Relaxed point defects in SnCa3Se4 (Pmmm)

Each is one defect in a periodic cell, named by the atoms that it adds and removes. Nearby atoms may have rearranged, and its site needn't be the most stable one. Unless it was free, the lattice is the bulk crystal's, which may come from another functional.

Se in place of one Ca atom (Ca17Se25Sn6, charge +2), relaxed in r2SCAN+rVV10:
48
Lattice="0 5.9367 -8.4336 0 -5.9367 -8.4336 -12.5936 0 0" pbc="T T T"
Se -10.501 -0.176 -14.747
Se -6.335 -0.003 -14.731
Se -2.089 0.003 -14.732
Ca -12.584 0.029 -12.656
Se -8.381 -2.965 -12.601
Se -0.026 -2.965 -12.602
Ca -8.418 0.026 -12.644
Ca -4.208 0.009 -12.638
Se -4.213 2.969 -12.633
Ca -10.506 -2.963 -10.615
Ca -6.219 -2.968 -10.621
Ca -2.179 -2.972 -10.623
Ca -10.501 2.97 -10.633
Ca -6.301 2.962 -10.559
Ca -2.105 2.961 -10.563
Se -10.5 0.006 -10.535
Se -6.337 -0.016 -10.543
Se -2.058 -0.022 -10.542
Sn -4.203 -5.851 -8.427
Se -4.196 -3.088 -8.434
Sn -12.566 0.11 -8.395
Sn -8.431 0.124 -8.375
Sn -4.201 0.109 -8.428
Se -8.422 2.945 -8.421
Se -4.202 2.851 -8.44
Se -12.583 2.956 -8.418
Sn -12.569 5.83 -8.394
Sn -8.436 5.842 -8.372
Se -12.352 -2.989 -8.192
Se -8.669 -3.015 -8.211
Se -10.501 -2.985 -6.688
Ca -6.299 -2.972 -6.261
Se -6.335 0.005 -6.295
Se -2.089 0.004 -6.297
Se -10.499 0.147 -6.322
Ca -6.299 2.961 -6.316
Ca -2.111 2.962 -6.314
Ca -2.12 -2.971 -6.249
Ca -10.504 2.954 -6.234
Se -12.57 -2.965 -4.264
Se -8.441 -2.964 -4.277
Ca -12.584 -0.022 -4.226
Ca -8.418 -0.02 -4.214
Ca -4.208 -0.01 -4.207
Se -4.205 2.968 -4.239
Se -10.5 0.005 -2.103
Se -6.346 0.024 -2.107
Se -2.053 0.023 -2.108

Se in place of one Ca atom (Ca17Se25Sn6, charge -2), loosely relaxed in r2SCAN+rVV10:
48
Lattice="0 5.9367 -8.4336 0 -5.9367 -8.4336 -12.5936 0 0" pbc="T T T"
Se -2.241 0.081 -14.879
Se -10.422 0.022 -14.789
Se -6.279 0.067 -14.662
Se -8.373 -2.886 -12.685
Ca -8.413 0.059 -12.654
Se -12.591 2.896 -12.664
Se -4.201 -2.936 -12.637
Ca -4.111 0.032 -12.642
Se -0.587 -1.395 -12.031
Ca -10.653 -2.837 -10.666
Ca -6.329 -2.947 -10.561
Se -6.264 0.045 -10.63
Ca -10.49 2.97 -10.62
Ca -6.224 3.031 -10.582
Ca -2.055 3.012 -10.565
Se -10.315 0.086 -10.471
Ca -2.214 -2.961 -10.432
Se -2.279 0.149 -10.385
Se -8.481 -3.02 -8.484
Sn -8.38 0.082 -8.516
Sn -12.585 0.151 -8.498
Se -12.533 2.874 -8.491
Se -8.263 2.911 -8.542
Sn -8.447 -5.792 -8.421
Sn -4.237 -5.822 -8.373
Se -0.027 -3.091 -8.403
Se -4.273 -2.988 -8.388
Sn -4.235 0.184 -8.371
Se -4.11 2.973 -8.391
Sn 0.001 -5.813 -8.344
Ca -10.283 3.022 -6.525
Ca -10.523 -2.995 -6.315
Ca -2.086 -2.965 -6.29
Ca -6.333 -2.903 -6.331
Se -10.477 0.013 -6.346
Se -2.1 0.039 -6.308
Ca -6.247 3.01 -6.321
Se -6.288 0.07 -6.183
Ca -1.982 3.085 -6.199
Se -12.226 2.525 -4.615
Se -8.384 -2.914 -4.243
Se -4.183 -2.927 -4.233
Ca -0.007 -0.21 -4.209
Ca -4.173 0.043 -4.218
Ca -8.437 0.075 -4.229
Se -6.323 0.047 -2.271
Se -2.087 0.045 -2.153
Se -10.494 0.033 -2.129

Se in place of one Ca atom (Ca17Se25Sn6, charge -4), loosely relaxed in r2SCAN+rVV10:
48
Lattice="0 5.9367 -8.4336 0 -5.9367 -8.4336 -12.5936 0 0" pbc="T T T"
Se -6.326 0.045 -14.647
Se -2.067 0.047 -14.644
Se -10.495 -0.547 -14.34
Ca -4.196 0.078 -12.69
Ca -8.387 -0.01 -12.556
Ca -0.005 -0.005 -12.556
Se -8.311 2.948 -12.548
Se -0.079 2.951 -12.547
Ca -6.102 -2.995 -10.797
Ca -2.289 -2.99 -10.799
Se -6.196 0.025 -10.591
Se -2.189 0.025 -10.583
Ca -10.493 2.998 -10.563
Se -10.493 -0.004 -10.506
Ca -6.3 2.991 -10.512
Ca -2.092 2.998 -10.511
Ca -10.495 -2.968 -10.202
Se -7.815 -2.815 -8.761
Se -0.57 -2.806 -8.769
Se -4.193 -2.978 -8.457
Sn -4.201 -0.065 -8.488
Se -12.571 2.896 -8.45
Se -8.422 2.885 -8.442
Se -4.2 2.959 -8.43
Sn -12.547 -0.034 -8.325
Sn -8.462 -0.019 -8.311
Sn -12.224 -5.4 -8.011
Sn -8.743 -5.38 -8.029
Se -10.491 -3.544 -7.283
Ca -6.394 3.013 -6.398
Ca -2 3.013 -6.403
Ca -2.051 -2.95 -6.32
Ca -6.333 -2.948 -6.317
Se -6.315 0.026 -6.254
Se -2.084 0.019 -6.26
Ca -10.502 2.719 -6.309
Se -10.493 -0.102 -6.199
Se -4.196 3.008 -4.472
Ca -4.194 -0.023 -4.255
Se -4.196 -2.94 -4.246
Se -8.349 2.895 -4.192
Se -0.048 2.891 -4.193
Ca -12.589 -0.058 -4.143
Ca -8.396 -0.058 -4.142
Se -6.183 -0.004 -2.176
Se -2.2 0.002 -2.174
Se -10.488 0.018 -2.146
Sn -4.192 0.071 -0.119

Se in place of one Ca atom (Ca17Se25Sn6, charge +1, atomic moments summing to 0.7 μB), loosely relaxed in r2SCAN+rVV10:
48
Lattice="0 5.9367 -8.4336 0 -5.9367 -8.4336 -12.5936 0 0" pbc="T T T"
Se -10.502 -0.194 -14.719
Se -6.322 -0.002 -14.713
Se -2.097 0.002 -14.712
Ca -12.584 0.025 -12.65
Se -8.372 -2.963 -12.603
Se -0.038 -2.961 -12.604
Ca -8.421 0.021 -12.645
Ca -4.208 0.007 -12.639
Se -4.212 2.968 -12.639
Ca -10.507 -2.969 -10.611
Ca -6.23 -2.971 -10.615
Ca -2.173 -2.972 -10.618
Se -6.321 -0.02 -10.556
Se -2.081 -0.02 -10.557
Ca -10.503 2.967 -10.632
Ca -6.306 2.96 -10.562
Ca -2.1 2.962 -10.567
Se -10.502 0 -10.545
Sn -4.201 -5.854 -8.432
Se -4.196 -3.086 -8.434
Sn -12.553 0.108 -8.369
Sn -8.447 0.12 -8.361
Sn -4.201 0.105 -8.432
Se -8.407 2.931 -8.448
Se -4.203 2.855 -8.444
Se -0.007 2.953 -8.445
Sn -12.553 5.835 -8.369
Sn -8.455 5.844 -8.356
Se -12.353 -2.993 -8.213
Se -8.652 -3.032 -8.235
Se -10.492 -2.969 -6.688
Ca -6.305 -2.975 -6.268
Ca -2.103 -2.973 -6.256
Se -6.322 0.005 -6.278
Se -2.097 0.005 -6.278
Se -10.506 0.195 -6.28
Ca -10.505 2.966 -6.271
Ca -6.302 2.96 -6.325
Ca -2.109 2.963 -6.322
Se -12.577 -2.962 -4.26
Se -8.427 -2.963 -4.272
Ca -12.585 -0.013 -4.215
Ca -8.421 -0.011 -4.211
Ca -4.208 -0.011 -4.205
Se -4.207 2.968 -4.238
Se -10.502 0 -2.11
Se -6.324 0.024 -2.12
Se -2.081 0.022 -2.122

Se in place of one Ca atom (Ca17Se25Sn6, charge -3, atomic moments summing to 0.7 μB), relaxed in r2SCAN+rVV10:
48
Lattice="0 5.9367 -8.4336 0 -5.9367 -8.4336 -12.5936 0 0" pbc="T T T"
Se -6.337 0.029 -14.651
Se -2.059 0.031 -14.673
Se -10.491 -0.421 -14.415
Ca -4.193 0.052 -12.678
Ca -8.387 0.008 -12.561
Ca -0.011 0.007 -12.575
Se -0.073 2.94 -12.578
Se -4.196 2.986 -12.621
Se -8.323 2.944 -12.547
Ca -6.157 -2.996 -10.741
Ca -2.272 -2.99 -10.728
Se -6.216 0.007 -10.574
Se -2.172 0.009 -10.577
Ca -10.506 2.969 -10.58
Se -10.495 -0.013 -10.517
Ca -6.308 2.987 -10.494
Ca -2.078 2.984 -10.502
Ca -10.524 -2.971 -10.429
Se -7.821 -2.817 -8.608
Se -0.576 -2.833 -8.641
Sn -4.186 -5.866 -8.53
Sn -4.191 -0.048 -8.475
Se -4.24 -2.995 -8.443
Se -12.568 2.918 -8.428
Se -8.431 2.918 -8.421
Se -4.2 2.938 -8.414
Sn -12.53 -0.014 -8.316
Sn -8.436 0.036 -8.317
Sn -8.703 -5.562 -8.107
Sn -12.256 -5.429 -8.138
Se -10.335 -3.433 -7.594
Ca -6.372 3.003 -6.372
Ca -2.032 3.003 -6.379
Ca -2.112 -2.958 -6.272
Se -2.09 0.021 -6.253
Ca -10.51 2.783 -6.293
Ca -6.298 -2.958 -6.234
Se -10.485 -0.062 -6.227
Se -6.308 0.031 -6.244
Se -4.206 2.998 -4.4
Ca -8.395 -0.073 -4.162
Ca 0.001 -0.078 -4.174
Ca -4.19 -0.012 -4.226
Se -8.373 2.907 -4.175
Se -0.047 2.905 -4.182
Se -10.501 -0.014 -2.155
Se -6.209 0.001 -2.163
Se -2.168 -0.001 -2.149

Se in place of one Sn atom (Ca18Se25Sn5, charge +2), loosely relaxed in r2SCAN+rVV10:
48
Lattice="0 5.9367 -8.4336 0 -5.9367 -8.4336 -12.5936 0 0" pbc="T T T"
Se -10.674 0 -14.921
Se -1.923 -0.002 -14.91
Se -6.312 0.007 -14.671
Se -8.442 -2.964 -12.653
Ca -4.171 0.004 -12.651
Ca -0.002 0.004 -12.67
Ca -8.418 0.005 -12.637
Se -6.294 0.002 -10.622
Ca -10.503 -2.978 -10.546
Ca -6.295 -2.984 -10.549
Ca -2.092 -2.979 -10.549
Se -10.589 -0.005 -10.49
Se -2.003 -0.005 -10.498
Ca -10.504 2.954 -10.546
Ca -6.296 2.964 -10.549
Ca -2.092 2.955 -10.55
Se -12.568 -5.907 -8.453
Sn -8.359 -5.832 -8.424
Sn -4.206 -5.831 -8.436
Se -8.404 -3.099 -8.439
Se -4.188 -3.105 -8.437
Se -0.001 -2.569 -8.436
Sn -0.008 -0.003 -8.435
Sn -8.349 0.106 -8.438
Sn -4.244 0.109 -8.44
Se -0.002 2.553 -8.435
Se -8.403 2.839 -8.439
Se -4.193 2.832 -8.439
Se -10.593 -0.003 -6.374
Se -2.005 -0.004 -6.384
Ca -10.501 -2.976 -6.326
Ca -6.298 -2.982 -6.327
Ca -2.093 -2.985 -6.327
Se -6.298 0.007 -6.255
Ca -10.503 2.956 -6.327
Ca -6.298 2.966 -6.327
Ca -2.093 2.962 -6.328
Se -8.44 -2.961 -4.217
Se -4.156 -2.962 -4.221
Se 0 -2.964 -4.222
Ca -8.411 0.005 -4.234
Ca -4.178 0.003 -4.233
Ca -0.004 0.005 -4.206
Se -4.155 2.972 -4.223
Se 0 2.971 -4.22
Se -6.29 0.002 -2.202
Se -1.917 -0.005 -1.955
Se -10.686 -0.008 -1.945

Se in place of one Sn atom (Ca18Se25Sn5, charge +1, atomic moments summing to 0.7 μB), relaxed in r2SCAN+rVV10:
48
Lattice="0 5.9367 -8.4336 0 -5.9367 -8.4336 -12.5936 0 0" pbc="T T T"
Se -10.678 0.003 -14.925
Se -1.924 0.004 -14.913
Se -6.314 0.001 -14.692
Se 0 -2.96 -12.653
Ca -4.177 0 -12.661
Ca -0.004 0.01 -12.671
Ca -8.406 0 -12.643
Ca -6.294 -2.986 -10.557
Se -10.525 0 -10.58
Se -6.291 -0.004 -10.612
Se -2.067 0 -10.58
Ca -6.295 2.954 -10.557
Ca -10.519 -2.953 -10.532
Ca -2.077 -2.956 -10.535
Ca -10.518 2.94 -10.535
Ca -2.077 2.943 -10.538
Sn -8.384 -5.829 -8.424
Sn -4.182 -5.83 -8.436
Se -8.392 -3.101 -8.437
Se -4.2 -3.101 -8.437
Se -0.001 -2.685 -8.436
Sn -0.007 -0.002 -8.433
Sn -8.382 0.106 -8.438
Sn -4.209 0.106 -8.441
Se -0.001 2.682 -8.438
Se -8.394 2.834 -8.438
Se -4.202 2.834 -8.439
Ca -10.519 -2.953 -6.339
Ca -6.298 -2.984 -6.319
Ca -2.077 -2.959 -6.34
Se -10.526 0.002 -6.287
Se -6.299 0 -6.265
Se -2.073 0.002 -6.296
Ca -10.518 2.943 -6.338
Ca -2.077 2.95 -6.34
Ca -6.298 2.953 -6.319
Se -8.433 -2.966 -4.218
Se -4.164 -2.967 -4.222
Se 0 -2.959 -4.22
Ca -8.399 0 -4.227
Ca -4.186 0 -4.225
Ca -0.004 0.009 -4.209
Se -8.434 2.967 -4.217
Se -4.163 2.968 -4.222
Se -6.29 -0.003 -2.184
Se -1.914 -0.003 -1.952
Se -10.696 -0.004 -1.939
Se -12.563 0.003 -0.023

Ca in place of one Se atom (Ca19Se23Sn6, charge +2), loosely relaxed in r2SCAN+rVV10:
48
Lattice="0 5.9367 -8.4336 0 -5.9367 -8.4336 -12.5936 0 0" pbc="T T T"
Se -2.079 -0.13 -14.737
Se -10.439 0.006 -14.73
Se -6.274 -0.009 -14.749
Ca -12.509 -0.09 -12.706
Ca -4.222 -0.108 -12.702
Ca -8.338 0.021 -12.709
Se -8.365 -2.948 -12.624
Se -12.51 2.888 -12.631
Se -4.256 2.875 -12.567
Ca -2.147 -3.238 -10.932
Se -2.072 -0.095 -10.852
Ca -10.451 -2.998 -10.553
Ca -6.266 -3.032 -10.551
Se -10.366 0.001 -10.611
Ca -10.432 2.993 -10.552
Ca -6.34 2.974 -10.552
Se -6.267 -0.022 -10.546
Ca -2.029 2.843 -10.51
Se -3.976 -3.209 -8.455
Sn -8.389 -5.87 -8.438
Sn -0.013 -5.691 -8.44
Se -8.365 -3.097 -8.437
Ca -1.957 -1.269 -8.44
Sn -11.974 0.102 -8.446
Sn -8.321 0.057 -8.439
Sn -4.554 0.242 -8.434
Se -8.375 2.811 -8.442
Se -4.24 2.829 -8.44
Se -12.496 3.167 -8.44
Sn -4.103 5.918 -8.444
Ca -2.034 2.846 -6.367
Ca -10.452 -3.002 -6.329
Ca -6.264 -3.031 -6.33
Se -10.37 -0.005 -6.27
Se -6.272 -0.019 -6.331
Ca -10.432 2.985 -6.332
Ca -6.341 2.975 -6.328
Ca -2.15 -3.238 -5.951
Se -2.082 -0.096 -6.024
Se -8.365 -2.947 -4.26
Se -12.508 2.887 -4.254
Se -4.255 2.876 -4.315
Ca -12.508 -0.09 -4.176
Ca -4.226 -0.104 -4.17
Ca -8.343 0.022 -4.169
Se -10.437 0.011 -2.151
Se -2.073 -0.135 -2.144
Se -6.271 -0.012 -2.131

Ca in place of one Se atom (Ca19Se23Sn6, charge +4), loosely relaxed in r2SCAN+rVV10:
48
Lattice="0 5.9367 -8.4336 0 -5.9367 -8.4336 -12.5936 0 0" pbc="T T T"
Se -10.439 -0.006 -14.767
Se -6.323 -0.004 -14.758
Se -2.064 0.107 -14.386
Se -4.283 -2.864 -12.755
Se -8.317 2.919 -12.665
Se -12.49 -2.889 -12.647
Ca -8.349 -0.048 -12.602
Ca -12.502 0.088 -12.58
Ca -4.244 0.119 -12.588
Ca -2.187 -2.716 -10.952
Ca -10.329 -2.931 -10.669
Se -10.442 -0.019 -10.557
Se -6.284 -0.02 -10.556
Ca -10.4 2.901 -10.6
Ca -2.086 3.116 -10.575
Ca -6.233 -2.93 -10.54
Se -2.05 0.161 -10.532
Ca -6.34 2.916 -10.523
Sn -8.368 -5.812 -8.436
Ca -2.133 -4.914 -8.438
Se -8.391 -3.071 -8.441
Se -3.828 -2.744 -8.443
Sn -4.134 0.03 -8.441
Sn -0.029 0.018 -8.438
Sn -8.354 0.104 -8.443
Se -12.532 2.912 -8.443
Se -8.419 2.881 -8.442
Se -4.221 3.066 -8.44
Sn -12.028 5.632 -8.446
Sn -4.725 5.627 -8.435
Ca -6.34 2.916 -6.356
Ca -6.236 -2.935 -6.342
Se -10.442 -0.016 -6.323
Se -6.286 -0.021 -6.321
Se -2.055 0.159 -6.35
Ca -10.4 2.908 -6.285
Ca -2.084 3.116 -6.306
Ca -10.328 -2.934 -6.212
Ca -2.19 -2.718 -5.924
Ca -8.345 -0.052 -4.277
Ca -12.503 0.087 -4.305
Ca -4.24 0.119 -4.286
Se -12.492 -2.885 -4.234
Se -8.318 2.919 -4.217
Se -4.286 -2.865 -4.126
Se -2.054 0.105 -2.489
Se -10.431 -0.007 -2.117
Se -6.316 -0.001 -2.121

Ca in place of one Se atom (Ca19Se23Sn6, charge -2), loosely relaxed in r2SCAN+rVV10:
48
Lattice="0 5.9367 -8.4336 0 -5.9367 -8.4336 -12.5936 0 0" pbc="T T T"
Sn -10.544 0.12 -14.895
Se -2.122 0.125 -14.937
Se -6.232 0.128 -14.849
Ca -8.369 0.125 -12.822
Ca -4.165 0.121 -12.846
Ca -0.021 0.131 -12.814
Se -6.25 0.121 -10.755
Se -2.111 0.122 -10.755
Ca -10.481 -2.855 -10.732
Ca -6.3 -2.898 -10.72
Ca -2.112 -2.859 -10.736
Se -10.487 0.122 -10.726
Ca -10.476 3.106 -10.728
Ca -6.291 3.124 -10.718
Ca -2.106 3.092 -10.738
Se -0.027 -2.852 -8.654
Se -0.025 3.089 -8.657
Sn -4.291 -5.729 -8.622
Se -4.202 -2.949 -8.605
Se -8.381 -2.808 -8.629
Sn -12.569 0.118 -8.629
Sn -8.385 0.14 -8.622
Sn -4.222 0.213 -8.607
Se -8.364 2.986 -8.629
Se -4.188 2.978 -8.602
Sn -8.649 -5.767 -8.38
Ca -6.318 -2.861 -6.502
Ca -2.074 -2.865 -6.505
Ca -10.469 -2.815 -6.525
Se -6.284 0.127 -6.455
Se -2.083 0.125 -6.477
Ca -10.47 3.046 -6.523
Ca -6.318 3.097 -6.502
Ca -2.07 3.101 -6.503
Se -10.486 0.119 -6.42
Se -4.181 -2.858 -4.416
Se -8.355 -2.804 -4.364
Se -0.028 -2.814 -4.37
Ca -4.138 0.118 -4.417
Ca -0.008 0.124 -4.393
Se -8.359 3.059 -4.368
Se -4.182 3.098 -4.416
Se -0.028 3.069 -4.367
Ca -8.38 0.128 -4.32
Se -10.557 0.127 -2.357
Se -6.155 0.118 -2.434
Se -2.09 0.119 -2.321
Ca -0.026 0.119 -0.219

Ca in place of one Se atom (Ca19Se23Sn6, charge -4), loosely relaxed in r2SCAN+rVV10:
48
Lattice="0 5.9367 -8.4336 0 -5.9367 -8.4336 -12.5936 0 0" pbc="T T T"
Se -6.391 0.187 -14.79
Se -2.105 0.168 -14.81
Se -10.519 0.304 -14.796
Se -0.017 -2.775 -12.753
Ca -4.345 0.178 -12.78
Se -8.412 -2.762 -12.689
Se -4.339 -2.77 -12.698
Ca -12.509 0.193 -12.747
Ca -8.403 0.195 -12.698
Se -2.146 0.267 -11.139
Ca -2.229 -2.678 -10.713
Se -10.419 0.241 -10.71
Ca -10.537 -2.624 -10.64
Se -6.348 0.16 -10.641
Ca -10.401 3.129 -10.573
Ca -2.253 3.113 -10.562
Ca -6.344 -2.743 -10.52
Ca -6.302 3.059 -10.493
Ca -0.054 -5.2 -8.578
Sn -8.384 0.233 -8.451
Sn -0.043 3.755 -8.521
Sn -4.114 -5.755 -8.448
Sn -8.498 -5.64 -8.424
Se -8.465 -2.897 -8.446
Se -4.335 -2.878 -8.438
Sn -0.174 -2.15 -8.422
Sn -2.494 -0.204 -8.418
Se -8.377 3.005 -8.441
Se -4.268 3.078 -8.443
Se -0.22 1.323 -8.039
Ca -6.339 -2.737 -6.367
Ca -2.202 2.939 -6.363
Ca -10.526 3.001 -6.376
Ca -6.314 3.08 -6.387
Ca -10.543 -2.689 -6.267
Se -6.338 0.178 -6.266
Ca -2.19 -2.793 -6.165
Se -10.299 0.144 -6.126
Se -2.245 0.065 -5.678
Se -8.377 -2.77 -4.201
Se -4.352 -2.79 -4.2
Ca -12.509 0.191 -4.212
Ca -8.346 0.202 -4.174
Se -12.581 -2.768 -4.093
Ca -4.411 0.2 -4.083
Se -6.395 0.174 -2.064
Se -10.499 0.312 -2.139
Se -2.179 0.327 -2.144

Ca in place of one Se atom (Ca19Se23Sn6, charge +3, atomic moments summing to 0.3 μB), loosely relaxed in r2SCAN+rVV10:
48
Lattice="0 5.9367 -8.4336 0 -5.9367 -8.4336 -12.5936 0 0" pbc="T T T"
Se -6.3 0.001 -14.759
Se -10.417 -0.012 -14.744
Se -2.079 0.097 -14.417
Se -12.504 -2.888 -12.668
Se -4.266 -2.87 -12.746
Se -8.345 2.921 -12.683
Ca -8.352 -0.047 -12.607
Ca -12.512 0.09 -12.598
Ca -4.236 0.112 -12.593
Ca -2.163 -2.707 -10.931
Ca -10.391 -2.947 -10.615
Se -10.445 -0.019 -10.574
Se -6.286 -0.009 -10.568
Ca -10.415 2.908 -10.579
Ca -6.252 -2.926 -10.546
Se -2.061 0.148 -10.548
Ca -6.342 2.927 -10.538
Ca -2.064 3.105 -10.542
Sn -8.347 -5.804 -8.436
Ca -2.059 -4.793 -8.437
Se -8.38 -3.068 -8.44
Se -3.919 -2.736 -8.447
Sn -0.018 -0.168 -8.439
Sn -4.128 0.024 -8.441
Sn -8.365 0.114 -8.439
Se -12.507 2.88 -8.442
Se -8.4 2.883 -8.441
Se -4.239 3.077 -8.439
Sn -4.652 5.647 -8.437
Sn -12.029 5.702 -8.449
Ca -10.391 -2.943 -6.268
Ca -6.251 -2.928 -6.336
Se -10.444 -0.012 -6.306
Se -6.283 -0.008 -6.309
Se -2.067 0.145 -6.332
Ca -10.417 2.914 -6.304
Ca -6.343 2.926 -6.34
Ca -2.065 3.103 -6.337
Ca -2.167 -2.709 -5.948
Ca -8.346 -0.048 -4.272
Ca -12.51 0.089 -4.29
Ca -4.231 0.113 -4.278
Se -12.505 -2.887 -4.216
Se -8.345 2.924 -4.201
Se -4.269 -2.87 -4.132
Se -2.061 0.096 -2.46
Se -10.407 -0.02 -2.141
Se -6.296 0.001 -2.12

Ca in place of one Se atom (Ca19Se23Sn6, charge -1, atomic moments summing to 0.6 μB), loosely relaxed in r2SCAN+rVV10:
48
Lattice="0 5.9367 -8.4336 0 -5.9367 -8.4336 -12.5936 0 0" pbc="T T T"
Sn -10.563 0.118 -14.882
Se -6.26 0.137 -14.891
Se -2.103 0.123 -14.928
Ca -4.175 0.122 -12.853
Ca -8.347 0.129 -12.797
Ca -0.054 0.108 -12.778
Ca -10.488 -2.849 -10.759
Ca -6.264 -2.889 -10.747
Ca -2.105 -2.866 -10.739
Se -10.483 0.126 -10.736
Se -6.256 0.119 -10.749
Se -2.122 0.115 -10.748
Ca -10.471 3.095 -10.745
Ca -6.273 3.108 -10.731
Ca -2.095 3.083 -10.742
Se -8.351 -2.906 -8.663
Se -0.013 -2.854 -8.656
Se -0.009 3.092 -8.658
Sn -4.274 -5.725 -8.604
Se -4.189 -2.958 -8.614
Sn -12.589 0.116 -8.623
Sn -8.373 0.204 -8.641
Sn -4.208 0.214 -8.577
Se -8.354 2.954 -8.65
Se -4.177 2.971 -8.611
Sn -8.714 -5.609 -8.346
Ca -6.289 -2.852 -6.5
Ca -2.069 -2.864 -6.511
Ca -10.462 -2.775 -6.526
Se -6.287 0.131 -6.451
Se -2.095 0.121 -6.455
Ca -10.482 3.01 -6.513
Ca -6.301 3.092 -6.513
Ca -2.069 3.093 -6.512
Se -10.488 0.123 -6.419
Se -4.179 -2.855 -4.416
Se -12.592 -2.838 -4.39
Se -8.349 -2.808 -4.381
Ca -4.183 0.117 -4.38
Ca -0.002 0.121 -4.386
Se -8.355 3.066 -4.384
Se -4.184 3.095 -4.423
Se -0.019 3.068 -4.38
Ca -8.378 0.126 -4.333
Se -10.517 0.132 -2.326
Se -6.246 0.115 -2.341
Se -2.102 0.108 -2.329
Ca -0.058 0.118 -0.244

Ca in place of one Se atom (Ca19Se23Sn6, charge -3, atomic moments summing to 1.5 μB), loosely relaxed in r2SCAN+rVV10:
48
Lattice="0 5.9367 -8.4336 0 -5.9367 -8.4336 -12.5936 0 0" pbc="T T T"
Se -6.398 0.187 -14.791
Se -2.13 0.225 -14.805
Se -10.529 0.28 -14.794
Se -0.01 -2.814 -12.776
Ca -4.384 0.169 -12.78
Se -8.399 -2.784 -12.699
Se -4.332 -2.794 -12.714
Ca -12.515 0.146 -12.732
Ca -8.402 0.176 -12.692
Se -2.187 0.145 -11.174
Ca -2.204 -2.726 -10.758
Ca -10.516 -2.697 -10.654
Se -10.413 0.149 -10.705
Se -6.361 0.168 -10.619
Ca -10.443 3.001 -10.601
Ca -6.321 -2.736 -10.518
Ca -2.21 2.953 -10.549
Ca -6.317 3.075 -10.486
Sn -12.578 3.973 -8.532
Sn -8.47 -5.654 -8.44
Sn -4.122 -5.745 -8.438
Ca -0.075 -5.029 -8.41
Se -8.453 -2.887 -8.445
Se -4.24 -2.765 -8.442
Sn -0.183 -2.067 -8.434
Sn -2.514 -0.174 -8.43
Sn -8.387 0.201 -8.439
Se -0.226 1.514 -8.358
Se -8.444 3.021 -8.445
Se -4.244 3.174 -8.443
Ca -6.315 -2.729 -6.374
Ca -2.176 2.943 -6.359
Ca -6.321 3.075 -6.396
Se -6.356 0.174 -6.258
Ca -10.503 2.996 -6.331
Ca -10.513 -2.702 -6.229
Se -10.411 0.138 -6.16
Ca -2.202 -2.754 -6.112
Se -2.199 0.108 -5.692
Se -8.376 -2.788 -4.205
Se -4.343 -2.794 -4.172
Ca -8.399 0.184 -4.188
Se -0.002 -2.82 -4.104
Ca -12.524 0.143 -4.129
Ca -4.385 0.183 -4.087
Se -6.404 0.184 -2.085
Se -10.524 0.276 -2.077
Se -2.129 0.274 -2.068

Ca in place of one Se atom (Ca19Se23Sn6, charge -5, atomic moments summing to 0.5 μB), loosely relaxed in r2SCAN+rVV10:
48
Lattice="0 5.9367 -8.4336 0 -5.9367 -8.4336 -12.5936 0 0" pbc="T T T"
Se -6.4 0.185 -14.783
Se -2.184 0.187 -14.762
Se -10.511 0.309 -14.774
Se -0.021 -2.777 -12.764
Ca -12.523 0.188 -12.755
Ca -4.359 0.178 -12.764
Se -8.413 -2.761 -12.691
Se -4.324 -2.777 -12.699
Ca -8.403 0.198 -12.701
Se -2.153 0.243 -11.155
Ca -2.205 -2.699 -10.667
Se -10.408 0.223 -10.743
Ca -10.566 -2.634 -10.602
Se -6.366 0.161 -10.626
Ca -10.452 3.092 -10.563
Ca -6.341 -2.743 -10.526
Ca -6.304 3.063 -10.496
Ca -2.212 3.083 -10.543
Ca -0.161 -5.175 -8.489
Sn -0.012 3.867 -8.542
Sn -4.112 -5.741 -8.434
Sn -8.529 -5.644 -8.427
Se -8.436 -2.898 -8.446
Se -4.35 -2.853 -8.439
Sn -0.156 -2.255 -8.424
Sn -2.282 -0.208 -8.415
Sn -8.436 0.221 -8.443
Se -8.38 3.004 -8.444
Se -4.271 3.087 -8.45
Se -0.083 1.393 -8.179
Ca -6.338 -2.736 -6.363
Ca -2.139 2.923 -6.431
Ca -10.547 3.008 -6.397
Ca -6.308 3.081 -6.385
Ca -10.558 -2.672 -6.293
Se -6.359 0.178 -6.266
Ca -2.198 -2.789 -6.205
Se -10.308 0.157 -6.093
Se -2.236 0.082 -5.668
Se -8.381 -2.768 -4.2
Se -4.351 -2.787 -4.194
Ca -12.517 0.182 -4.185
Ca -8.361 0.202 -4.153
Se -12.59 -2.777 -4.123
Ca -4.417 0.199 -4.093
Se -2.215 0.288 -2.15
Se -6.403 0.175 -2.064
Se -10.51 0.317 -2.12

Sn in place of one Se atom (Ca18Se23Sn7, charge -2), loosely relaxed in r2SCAN+rVV10:
48
Lattice="0 5.9367 -8.4336 0 -5.9367 -8.4336 -12.5936 0 0" pbc="T T T"
Sn -12.427 0.01 -16.673
Sn -8.556 0.022 -16.669
Sn -10.497 -0.003 -14.698
Se -6.268 0 -14.69
Se -2.134 0 -14.699
Ca -4.197 -0.002 -12.66
Ca -8.347 -0.002 -12.615
Ca -0.05 -0.002 -12.615
Ca -10.494 -2.991 -10.556
Se -10.494 -0.007 -10.564
Se -6.261 -0.004 -10.563
Se -2.126 -0.005 -10.566
Ca -10.493 2.985 -10.553
Ca -6.292 -3.013 -10.549
Ca -2.104 -3.01 -10.549
Ca -6.292 3.007 -10.55
Ca -2.104 3.004 -10.549
Se -8.384 -2.933 -8.461
Se -0.011 -2.928 -8.462
Se -8.381 2.893 -8.459
Se -0.014 2.899 -8.459
Se -4.198 -2.967 -8.434
Sn -12.581 0.003 -8.444
Sn -8.403 0.009 -8.45
Sn -4.196 -0.001 -8.439
Se -4.197 2.961 -8.434
Ca -10.496 -2.907 -6.358
Ca -10.497 2.894 -6.353
Ca -6.314 -2.991 -6.336
Ca -2.08 -2.991 -6.336
Se -6.313 0 -6.318
Se -2.082 0.001 -6.315
Ca -6.315 2.985 -6.337
Ca -2.079 2.986 -6.336
Se -10.5 -0.004 -6.229
Ca -4.195 -0.003 -4.293
Se -4.197 -2.987 -4.248
Se -8.363 -2.947 -4.2
Se -0.032 -2.946 -4.196
Ca -8.369 -0.004 -4.18
Ca -0.025 -0.002 -4.173
Se -8.362 2.941 -4.201
Se -0.032 2.941 -4.197
Se -4.198 2.982 -4.249
Se -6.177 -0.005 -2.26
Se -10.489 -0.002 -2.191
Se -2.211 -0.005 -2.246
Sn -4.197 -0.003 -0.106
